Relaxed structures from a DFT study of SiHCl3 adsorbed on bare Ru(0001)

They can include metastable forms and reference structures, such as a clean host or a free molecule. Learned potentials proposed many of the starting structures, and made any amorphous part.

A slab (Cl3HRu64Si), relaxed in r2SCAN+rVV10 with the first 32 atoms held:
69
Lattice="10.788 0 0 -5.394 9.3427 0 0 0 27" pbc="T T F"
Ru 0 1.557 5
Ru 2.697 1.557 5
Ru 5.394 1.557 5
Ru 8.091 1.557 5
Ru -1.349 3.893 5
Ru 1.349 3.893 5
Ru 4.045 3.893 5
Ru 6.743 3.893 5
Ru -2.697 6.229 5
Ru 0 6.229 5
Ru 2.697 6.229 5
Ru 5.394 6.229 5
Ru -4.045 8.564 5
Ru -1.349 8.564 5
Ru 1.349 8.564 5
Ru 4.045 8.564 5
Ru 1.349 0.779 7.126
Ru 4.045 0.779 7.126
Ru 6.743 0.779 7.126
Ru 9.44 0.779 7.126
Ru 0 3.114 7.126
Ru 2.697 3.114 7.126
Ru 5.394 3.114 7.126
Ru 8.091 3.114 7.126
Ru -1.349 5.45 7.126
Ru 1.349 5.45 7.126
Ru 4.045 5.45 7.126
Ru 6.743 5.45 7.126
Ru -2.697 7.786 7.126
Ru 0 7.786 7.126
Ru 2.697 7.786 7.126
Ru 5.394 7.786 7.126
Ru 2.704 1.556 9.248
Ru 8.092 1.554 9.223
Ru -1.337 3.882 9.249
Ru 6.75 3.892 9.25
Ru 0.012 6.221 9.238
Ru 5.405 6.221 9.249
Ru -4.044 8.558 9.246
Ru -1.339 8.56 9.236
Ru 1.363 8.557 9.236
Ru 4.055 8.556 9.225
Ru 0.007 1.549 9.265
Ru 5.401 1.549 9.252
Ru 1.36 3.891 9.253
Ru 4.053 3.886 9.255
Ru -2.683 6.224 9.253
Ru 2.702 6.224 9.258
Ru 1.406 0.748 11.337
Ru 4.092 0.789 11.278
Ru 6.712 0.754 11.311
Ru 2.738 3.137 11.29
Ru 5.39 3.115 11.294
Ru 8.063 3.15 11.301
Ru 0.013 3.16 11.343
Ru 4.05 5.448 11.294
Ru -1.355 5.456 11.283
Ru 1.368 5.475 11.289
Ru 6.756 5.451 11.289
Ru 5.382 7.749 11.287
Ru -2.685 7.756 11.278
Ru 0.007 7.787 11.292
Ru 2.698 7.771 11.294
Ru 9.453 0.758 11.395
H 8.121 1.47 12.351
Si -0.391 1.044 13.458
Cl 1.68 0.487 13.825
Cl -0.128 3.164 13.864
Cl 9.509 0.373 15.19

A slab (Cl3HRu64Si), relaxed in r2SCAN+rVV10 with the first 32 atoms held:
69
Lattice="10.788 0 0 -5.394 9.3427 0 0 0 27" pbc="T T F"
Ru 0 1.557 5
Ru 2.697 1.557 5
Ru 5.394 1.557 5
Ru 8.091 1.557 5
Ru -1.349 3.893 5
Ru 1.349 3.893 5
Ru 4.045 3.893 5
Ru 6.743 3.893 5
Ru -2.697 6.229 5
Ru 0 6.229 5
Ru 2.697 6.229 5
Ru 5.394 6.229 5
Ru -4.045 8.564 5
Ru -1.349 8.564 5
Ru 1.349 8.564 5
Ru 4.045 8.564 5
Ru 1.349 0.779 7.126
Ru 4.045 0.779 7.126
Ru 6.743 0.779 7.126
Ru 9.44 0.779 7.126
Ru 0 3.114 7.126
Ru 2.697 3.114 7.126
Ru 5.394 3.114 7.126
Ru 8.091 3.114 7.126
Ru -1.349 5.45 7.126
Ru 1.349 5.45 7.126
Ru 4.045 5.45 7.126
Ru 6.743 5.45 7.126
Ru -2.697 7.786 7.126
Ru 0 7.786 7.126
Ru 2.697 7.786 7.126
Ru 5.394 7.786 7.126
Ru -1.347 3.901 9.22
Ru 1.369 3.892 9.227
Ru -2.684 6.222 9.238
Ru 0.009 6.222 9.232
Ru 5.391 6.218 9.25
Ru -4.039 8.557 9.208
Ru -1.337 8.562 9.243
Ru 1.365 8.564 9.242
Ru 0.026 1.546 9.264
Ru 2.687 1.556 9.261
Ru 5.406 1.552 9.252
Ru 8.104 1.556 9.254
Ru 4.057 3.889 9.254
Ru 6.746 3.885 9.254
Ru 2.705 6.23 9.255
Ru 4.061 8.562 9.272
Ru 4.078 0.795 11.286
Ru 6.726 0.775 11.285
Ru 9.396 0.771 11.348
Ru 2.723 3.126 11.305
Ru 5.397 3.103 11.291
Ru 8.059 3.127 11.286
Ru 4.038 5.438 11.29
Ru 6.739 5.405 11.276
Ru -1.348 5.474 11.301
Ru 1.369 5.48 11.289
Ru 5.387 7.747 11.309
Ru -2.663 7.761 11.285
Ru 0.019 7.786 11.282
Ru 2.687 7.771 11.289
Ru 0.006 3.196 11.358
Ru 1.402 0.747 11.471
H -0.715 4.207 12.549
Si 0.466 2.005 13.225
Cl -3.963 8.336 13.218
Cl 9.45 0.956 13.881
Cl 1.351 2.449 15.02

A slab (Cl3HRu64Si), relaxed in r2SCAN+rVV10 with the first 32 atoms held:
69
Lattice="10.788 0 0 -5.394 9.3427 0 0 0 27" pbc="T T F"
Ru 0 1.557 5
Ru 2.697 1.557 5
Ru 5.394 1.557 5
Ru 8.091 1.557 5
Ru -1.349 3.893 5
Ru 1.349 3.893 5
Ru 4.045 3.893 5
Ru 6.743 3.893 5
Ru -2.697 6.229 5
Ru 0 6.229 5
Ru 2.697 6.229 5
Ru 5.394 6.229 5
Ru -4.045 8.564 5
Ru -1.349 8.564 5
Ru 1.349 8.564 5
Ru 4.045 8.564 5
Ru 1.349 0.779 7.126
Ru 4.045 0.779 7.126
Ru 6.743 0.779 7.126
Ru 9.44 0.779 7.126
Ru 0 3.114 7.126
Ru 2.697 3.114 7.126
Ru 5.394 3.114 7.126
Ru 8.091 3.114 7.126
Ru -1.349 5.45 7.126
Ru 1.349 5.45 7.126
Ru 4.045 5.45 7.126
Ru 6.743 5.45 7.126
Ru -2.697 7.786 7.126
Ru 0 7.786 7.126
Ru 2.697 7.786 7.126
Ru 5.394 7.786 7.126
Ru 0.005 1.55 9.245
Ru 5.407 1.548 9.243
Ru 8.106 1.548 9.242
Ru -1.338 3.891 9.242
Ru 1.363 3.895 9.248
Ru 4.055 3.878 9.223
Ru -2.69 6.223 9.242
Ru 0.012 6.221 9.25
Ru 2.706 6.226 9.246
Ru 5.407 6.225 9.245
Ru -4.035 8.567 9.247
Ru 1.352 8.566 9.242
Ru 2.702 1.553 9.254
Ru 6.746 3.897 9.252
Ru -1.342 8.554 9.261
Ru 4.054 8.554 9.264
Ru 1.366 0.806 11.288
Ru 4.048 0.771 11.292
Ru 6.731 0.815 11.278
Ru 9.448 0.814 11.284
Ru 0.004 3.115 11.291
Ru 2.683 3.106 11.295
Ru 5.415 3.084 11.301
Ru 8.106 3.107 11.293
Ru -1.348 5.45 11.291
Ru 1.334 5.406 11.298
Ru 6.797 5.422 11.305
Ru -2.676 7.788 11.285
Ru -0.022 7.791 11.285
Ru 2.656 7.814 11.333
Ru 5.434 7.81 11.338
Ru 4.021 5.444 11.39
H 5.325 4.649 12.355
Si 3.83 6.383 13.468
Cl 2.304 7.876 13.835
Cl 5.535 7.679 13.857
Cl 3.727 5.271 15.196

A slab (Cl3HRu64Si), relaxed in rev-vdW-DF2 with the first 32 atoms held:
69
Lattice="10.8452 0 0 -5.4226 9.3922 0 0 0 27.1431" pbc="T T F"
Ru 0 1.565 5.026
Ru 2.711 1.565 5.026
Ru 5.423 1.565 5.026
Ru 8.134 1.565 5.026
Ru -1.356 3.914 5.026
Ru 1.356 3.914 5.026
Ru 4.066 3.914 5.026
Ru 6.779 3.914 5.026
Ru -2.711 6.262 5.026
Ru 0 6.262 5.026
Ru 2.711 6.262 5.026
Ru 5.423 6.262 5.026
Ru -4.066 8.609 5.026
Ru -1.356 8.609 5.026
Ru 1.356 8.609 5.026
Ru 4.066 8.609 5.026
Ru 1.356 0.783 7.164
Ru 4.066 0.783 7.164
Ru 6.779 0.783 7.164
Ru 9.49 0.783 7.164
Ru 0 3.131 7.164
Ru 2.711 3.131 7.164
Ru 5.423 3.131 7.164
Ru 8.134 3.131 7.164
Ru -1.356 5.479 7.164
Ru 1.356 5.479 7.164
Ru 4.066 5.479 7.164
Ru 6.779 5.479 7.164
Ru -2.711 7.827 7.164
Ru 0 7.827 7.164
Ru 2.711 7.827 7.164
Ru 5.423 7.827 7.164
Ru 0.006 1.56 9.312
Ru 2.719 1.562 9.297
Ru 5.429 1.558 9.296
Ru 8.139 1.563 9.297
Ru -1.344 3.905 9.289
Ru 1.359 3.906 9.289
Ru 4.071 3.911 9.296
Ru 6.788 3.912 9.296
Ru -2.706 6.264 9.29
Ru 0.007 6.258 9.29
Ru 2.719 6.263 9.289
Ru 5.429 6.256 9.296
Ru -4.061 8.606 9.312
Ru -1.355 8.604 9.29
Ru 1.368 8.604 9.289
Ru 4.075 8.607 9.312
Ru 4.093 0.778 11.347
Ru 6.758 0.778 11.347
Ru 0.005 3.164 11.349
Ru 2.724 3.151 11.348
Ru 8.129 3.151 11.347
Ru 4.056 5.458 11.348
Ru 6.795 5.459 11.347
Ru -2.678 7.808 11.349
Ru 2.685 7.806 11.349
Ru 1.385 0.797 11.397
Ru 9.466 0.796 11.395
Ru 5.427 3.129 11.356
Ru -1.354 5.477 11.355
Ru 1.36 5.477 11.356
Ru 0.003 7.827 11.355
Ru 5.425 7.794 11.396
Cl 1.679 0.963 14.058
Cl 9.176 0.964 14.061
Cl 5.427 7.456 14.057
Si -5.418 9.389 14.768
H -5.416 9.388 16.247

A slab (Cl3HRu64Si), relaxed in vdW-DF2 with the first 32 atoms held:
69
Lattice="11.1785 0 0 -5.5893 9.6809 0 0 0 27.9774" pbc="T T F"
Ru 0 1.613 5.181
Ru 2.795 1.613 5.181
Ru 5.589 1.613 5.181
Ru 8.384 1.613 5.181
Ru -1.398 4.034 5.181
Ru 1.398 4.034 5.181
Ru 4.191 4.034 5.181
Ru 6.987 4.034 5.181
Ru -2.795 6.455 5.181
Ru 0 6.455 5.181
Ru 2.795 6.455 5.181
Ru 5.589 6.455 5.181
Ru -4.191 8.874 5.181
Ru -1.398 8.874 5.181
Ru 1.398 8.874 5.181
Ru 4.191 8.874 5.181
Ru 1.398 0.807 7.384
Ru 4.191 0.807 7.384
Ru 6.987 0.807 7.384
Ru 9.782 0.807 7.384
Ru 0 3.227 7.384
Ru 2.795 3.227 7.384
Ru 5.589 3.227 7.384
Ru 8.384 3.227 7.384
Ru -1.398 5.647 7.384
Ru 1.398 5.647 7.384
Ru 4.191 5.647 7.384
Ru 6.987 5.647 7.384
Ru -2.795 8.068 7.384
Ru 0 8.068 7.384
Ru 2.795 8.068 7.384
Ru 5.589 8.068 7.384
Ru 0.006 1.609 9.584
Ru 2.8 1.61 9.581
Ru 5.595 1.609 9.58
Ru 8.39 1.61 9.581
Ru -1.39 4.029 9.579
Ru 1.403 4.03 9.579
Ru 4.198 4.031 9.58
Ru 6.993 4.031 9.58
Ru -2.789 6.452 9.579
Ru 0.006 6.451 9.579
Ru 2.801 6.452 9.579
Ru 5.596 6.451 9.58
Ru -4.186 8.871 9.584
Ru -1.393 8.87 9.579
Ru 1.405 8.87 9.579
Ru 4.199 8.871 9.584
Ru 1.404 0.809 11.711
Ru 4.199 0.805 11.703
Ru 6.984 0.805 11.703
Ru 9.778 0.809 11.711
Ru 0.003 3.233 11.703
Ru 2.799 3.231 11.703
Ru 5.592 3.226 11.705
Ru 8.385 3.231 11.703
Ru -1.396 5.646 11.705
Ru 1.4 5.646 11.705
Ru 4.191 5.642 11.703
Ru 6.992 5.643 11.703
Ru -2.786 8.063 11.703
Ru 0.002 8.068 11.705
Ru 2.791 8.062 11.703
Ru 5.591 8.061 11.711
Cl 1.69 0.976 15.315
Cl 9.49 0.976 15.319
Cl 5.59 7.731 15.316
Si 0.001 0 16.003
H 0.003 0 17.467

A slab (Cl3HRu64Si), relaxed in rev-vdW-DF2 with the first 32 atoms held:
69
Lattice="10.8452 0 0 -5.4226 9.3922 0 0 0 27.1431" pbc="T T F"
Ru 0 1.565 5.026
Ru 2.711 1.565 5.026
Ru 5.423 1.565 5.026
Ru 8.134 1.565 5.026
Ru -1.356 3.914 5.026
Ru 1.356 3.914 5.026
Ru 4.066 3.914 5.026
Ru 6.779 3.914 5.026
Ru -2.711 6.262 5.026
Ru 0 6.262 5.026
Ru 2.711 6.262 5.026
Ru 5.423 6.262 5.026
Ru -4.066 8.609 5.026
Ru -1.356 8.609 5.026
Ru 1.356 8.609 5.026
Ru 4.066 8.609 5.026
Ru 1.356 0.783 7.164
Ru 4.066 0.783 7.164
Ru 6.779 0.783 7.164
Ru 9.49 0.783 7.164
Ru 0 3.131 7.164
Ru 2.711 3.131 7.164
Ru 5.423 3.131 7.164
Ru 8.134 3.131 7.164
Ru -1.356 5.479 7.164
Ru 1.356 5.479 7.164
Ru 4.066 5.479 7.164
Ru 6.779 5.479 7.164
Ru -2.711 7.827 7.164
Ru 0 7.827 7.164
Ru 2.711 7.827 7.164
Ru 5.423 7.827 7.164
Ru 0.002 1.556 9.278
Ru 2.727 1.569 9.273
Ru 5.431 1.552 9.303
Ru 8.132 1.567 9.301
Ru -1.351 3.915 9.305
Ru 1.366 3.909 9.285
Ru 4.069 3.909 9.292
Ru 6.792 3.901 9.297
Ru -2.702 6.26 9.311
Ru 0.003 6.254 9.296
Ru 2.71 6.262 9.293
Ru 5.426 6.257 9.269
Ru -4.062 8.609 9.296
Ru -1.354 8.609 9.304
Ru 1.361 8.603 9.303
Ru 4.067 8.608 9.273
Ru 1.352 0.828 11.439
Ru 4.107 0.78 11.368
Ru 6.781 0.76 11.352
Ru 9.48 0.792 11.359
Ru -0.003 3.135 11.354
Ru 2.686 3.138 11.368
Ru 5.435 3.129 11.364
Ru 8.175 3.109 11.353
Ru -1.325 5.459 11.352
Ru 1.346 5.468 11.351
Ru 4.067 5.474 11.365
Ru 6.774 5.452 11.354
Ru -2.678 7.804 11.402
Ru 0.022 7.83 11.351
Ru 2.708 7.831 11.352
Ru 5.382 7.818 11.363
H 2.655 1.546 12.475
Cl 5.42 4.678 13.287
Si -4.681 8.886 13.281
Cl -2.815 7.831 13.91
Cl 10.787 0.014 15.117

A slab (Cl3HRu64Si), relaxed in vdW-DF2 with the first 32 atoms held:
69
Lattice="11.1785 0 0 -5.5893 9.6809 0 0 0 27.9774" pbc="T T F"
Ru 0 1.613 5.181
Ru 2.795 1.613 5.181
Ru 5.589 1.613 5.181
Ru 8.384 1.613 5.181
Ru -1.398 4.034 5.181
Ru 1.398 4.034 5.181
Ru 4.191 4.034 5.181
Ru 6.987 4.034 5.181
Ru -2.795 6.455 5.181
Ru 0 6.455 5.181
Ru 2.795 6.455 5.181
Ru 5.589 6.455 5.181
Ru -4.191 8.874 5.181
Ru -1.398 8.874 5.181
Ru 1.398 8.874 5.181
Ru 4.191 8.874 5.181
Ru 1.398 0.807 7.384
Ru 4.191 0.807 7.384
Ru 6.987 0.807 7.384
Ru 9.782 0.807 7.384
Ru 0 3.227 7.384
Ru 2.795 3.227 7.384
Ru 5.589 3.227 7.384
Ru 8.384 3.227 7.384
Ru -1.398 5.647 7.384
Ru 1.398 5.647 7.384
Ru 4.191 5.647 7.384
Ru 6.987 5.647 7.384
Ru -2.795 8.068 7.384
Ru 0 8.068 7.384
Ru 2.795 8.068 7.384
Ru 5.589 8.068 7.384
Ru 0.005 1.602 9.561
Ru 2.806 1.617 9.555
Ru 5.598 1.6 9.592
Ru 8.379 1.617 9.584
Ru -1.393 4.035 9.587
Ru 1.408 4.029 9.568
Ru 4.193 4.029 9.578
Ru 7.001 4.021 9.582
Ru 0.003 6.446 9.58
Ru -2.786 6.451 9.602
Ru 2.795 6.454 9.582
Ru 5.591 6.453 9.556
Ru -4.189 8.876 9.588
Ru -1.396 8.873 9.592
Ru 1.403 8.868 9.586
Ru 4.194 8.873 9.555
Ru 4.239 0.798 11.715
Ru 6.986 0.782 11.697
Ru 9.765 0.823 11.695
Ru -0.002 3.229 11.696
Ru 2.761 3.238 11.715
Ru 5.606 3.221 11.707
Ru 8.429 3.205 11.696
Ru -1.362 5.626 11.697
Ru 1.389 5.632 11.695
Ru 4.185 5.646 11.712
Ru 6.986 5.62 11.695
Ru -2.746 8.036 11.749
Ru 0.021 8.074 11.695
Ru 2.794 8.071 11.695
Ru 5.545 8.066 11.724
Ru 1.386 0.854 11.818
H 2.751 1.605 12.803
Cl 5.59 4.81 13.742
Si -4.841 9.162 13.684
Cl -2.98 8.1 14.399
Cl 11.038 0.034 15.505
